Relaxed structures from a DFT study of Ruddlesden-Popper Sr3Ti2O7 with 4 Pb for Sr in 2 formula units; lowest arrangement found, stress-free

They can include metastable forms, forms that only their symmetry keeps from distorting, and reference structures, such as a clean host or a free molecule. Many lattices were held, and may come from another functional. Learned potentials proposed many of the starting structures, and made any amorphous part.

A crystal, started in the Ruddlesden–Popper n = 2 structure (Pb2SrTi2O7), loosely relaxed in PBEsol with the lattice free:
{"group": "P2/c", "cell": {"a": 10.541, "b": 5.507, "c": 5.575, "beta": 101.35}, "sites": [["O", "2e", 0, 0.2724, 0.25], ["O", "4g", 0.1759, 0.0276, 0.0324], ["O", "4g", 0.1959, 0.4772, 0.5909], ["O", "4g", 0.3761, 0.199, 0.3699], ["Pb", "4g", 0.3755, 0.2374, 0.9511], ["Sr", "2e", 0, 0.2547, 0.75], ["Ti", "4g", 0.1889, 0.2482, 0.3428]]}

A crystal, started in the Ruddlesden–Popper n = 2 structure (Pb2SrTi2O7), relaxed in PBEsol with the lattice free:
{"group": "P-1", "cell": {"a": 5.594, "b": 5.594, "c": 10.38, "alpha": 93.68, "beta": 101.22, "gamma": 92.27}, "sites": [["O", "2i", 0.0422, 0.0512, 0.6869], ["O", "2i", 0.0713, 0.5469, 0.6838], ["O", "2i", 0.1289, 0.1728, 0.118], ["O", "2i", 0.2544, 0.253, 0.5], ["O", "2i", 0.3632, 0.3205, 0.8822], ["O", "2i", 0.4314, 0.4723, 0.3074], ["O", "2i", 0.4548, 0.9793, 0.3151], ["Pb", "2i", 0.0561, 0.7528, 0.1158], ["Pb", "2i", 0.446, 0.7453, 0.8804], ["Sr", "2i", 0.2528, 0.747, 0.4984], ["Ti", "2i", 0.1612, 0.2403, 0.3099], ["Ti", "2i", 0.3354, 0.2566, 0.691]]}

A crystal, started in the Ruddlesden–Popper n = 2 structure (Pb2SrTi2O7), relaxed in r2SCAN+rVV10 with the lattice free:
{"group": "C2/m", "cell": {"a": 20.34, "b": 3.886, "c": 4.046, "beta": 94.93}, "sites": [["O", "2c", 0, 0, 0.5], ["O", "4i", 0.0923, 0, 0.0205], ["O", "4i", 0.0953, 0.5, 0.5126], ["O", "4i", 0.1915, 0, 0.5364], ["Pb", "4i", 0.1919, 0.5, 0.1971], ["Sr", "2b", 0, 0.5, 0], ["Ti", "4i", 0.0955, 0, 0.5768]]}

A crystal, started in the Ruddlesden–Popper n = 2 structure (Pb2SrTi2O7), relaxed in LDA with the lattice free:
{"group": "P-1", "cell": {"a": 5.523, "b": 5.524, "c": 10.279, "alpha": 93.82, "beta": 101.2, "gamma": 91.67}, "sites": [["O", "2i", 0.0418, 0.0519, 0.6875], ["O", "2i", 0.0755, 0.5461, 0.6843], ["O", "2i", 0.1292, 0.1721, 0.1169], ["O", "2i", 0.2537, 0.2526, 0.5], ["O", "2i", 0.3632, 0.3212, 0.8833], ["O", "2i", 0.4285, 0.4751, 0.3072], ["O", "2i", 0.4538, 0.9833, 0.3149], ["Pb", "2i", 0.0586, 0.7498, 0.1149], ["Pb", "2i", 0.4434, 0.7481, 0.881], ["Sr", "2i", 0.2526, 0.7471, 0.4984], ["Ti", "2i", 0.163, 0.2385, 0.3094], ["Ti", "2i", 0.3338, 0.2586, 0.6914]]}
